Relaxed crystal structures

Pt2GaGe (Pmn21), relaxed in r2SCAN:
{"group": "Pmn2_1", "cell": {"a": 3.647, "b": 5.624, "c": 6.289}, "sites": [["Pt", "2a", 0, 0.755, 0.198], ["Pt", "2a", 0, 0.2505, 0.3028], ["Ge", "2a", 0, 0.9306, 0.5781], ["Ga", "2a", 0, 0.4405, 0.9166]]}

Pt2AlGe (Pmc21), relaxed in r2SCAN:
{"group": "Pmc2_1", "cell": {"a": 3.64, "b": 6.231, "c": 5.625}, "sites": [["Pt", "2a", 0, 0.9442, 0.0073], ["Pt", "2b", 0.5, 0.552, 0], ["Ge", "2a", 0, 0.3264, 0.1822], ["Al", "2b", 0.5, 0.1649, 0.8185]]}

Pt6AlSn5 (P-62m), relaxed in r2SCAN:
{"group": "P-62m", "cell": {"a": 7.064, "c": 5.472}, "sites": [["Pt", "6i", 0.3205, 0, 0.2467], ["Al", "1a", 0, 0, 0], ["Sn", "2c", "1/3", "2/3", 0], ["Sn", "3g", 0.6617, 0, 0.5]]}

Pt6Ga5Al (P-62m), relaxed in r2SCAN:
{"group": "P-62m", "cell": {"a": 6.522, "c": 5.483}, "sites": [["Pt", "6i", 0.3319, 0, 0.2492], ["Al", "1a", 0, 0, 0], ["Ga", "2c", "1/3", "2/3", 0], ["Ga", "3g", 0.6691, 0, 0.5]]}

Pt4GaAlGe2 (Pm), relaxed in r2SCAN:
{"group": "Pm", "cell": {"a": 5.622, "b": 3.641, "c": 6.267, "beta": 90.13}, "sites": [["Pt", "1a", 0.755, 0, 0.198], ["Pt", "1b", 0.2486, 0.5, 0.6915], ["Pt", "1a", 0.2557, 0, 0.3043], ["Pt", "1b", 0.75, 0.5, 0.7994], ["Ge", "1a", 0.9314, 0, 0.5752], ["Ge", "1b", 0.074, 0.5, 0.0755], ["Ga", "1a", 0.441, 0, 0.914], ["Al", "1b", 0.566, 0.5, 0.4154]]}

Pt2GaGe (P21/m), relaxed in r2SCAN:
{"group": "P2_1/m", "cell": {"a": 5.566, "b": 3.694, "c": 6.301, "beta": 90.49}, "sites": [["Pt", "2e", -0.0027, 0.25, 0.2022], ["Pt", "2e", 0.4969, 0.25, 0.302], ["Ga", "2e", 0.3149, 0.25, 0.9192], ["Ge", "2e", 0.8095, 0.25, 0.585]]}

Pt4Ga2AlGe (Pmn21), relaxed in OFR2:
{"group": "Pmn2_1", "cell": {"a": 3.697, "b": 11.055, "c": 6.27}, "sites": [["Pt", "2a", 0, 0.3781, 0.2081], ["Pt", "2a", 0, 0.8789, 0.2], ["Pt", "2a", 0, 0.1284, 0.2971], ["Pt", "2a", 0, 0.6296, 0.2862], ["Ga", "2a", 0, 0.4719, 0.5818], ["Ge", "2a", 0, 0.968, 0.5798], ["Ga", "2a", 0, 0.2241, 0.9123], ["Al", "2a", 0, 0.7185, 0.9133]]}

Pt2GaGe (Pmc21), relaxed in r2SCAN:
{"group": "Pmc2_1", "cell": {"a": 3.679, "b": 6.286, "c": 5.591}, "sites": [["Pt", "2a", 0, 0.948, 0.004], ["Pt", "2b", 0.5, 0.5484, -0.0009], ["Ge", "2a", 0, 0.3279, 0.1858], ["Ga", "2b", 0.5, 0.1639, 0.811]]}

Pt2GaGe (P21), relaxed in r2SCAN:
{"group": "P2_1", "cell": {"a": 5.091, "b": 4.881, "c": 5.06, "beta": 95.36}, "sites": [["Pt", "2a", 0.1613, 0.143, 0.9403], ["Pt", "2a", 0.3121, 0.8036, 0.4507], ["Ga", "2a", 0.8296, 0.8077, 0.5685], ["Ge", "2a", 0.6621, 0.1419, 0.0695]]}

Pt2GaGe (P21/c), relaxed in r2SCAN:
{"group": "P2_1/n", "cell": {"a": 7.274, "b": 6.293, "c": 5.634, "beta": 89.96}, "sites": [["Pt", "4e", 0.121, 0.202, 1.0026], ["Pt", "4e", 0.6275, 0.1931, 1.0035], ["Ge", "4e", 0.1284, 0.5829, 0.189], ["Ga", "4e", 0.6232, 0.5779, 0.1831]]}
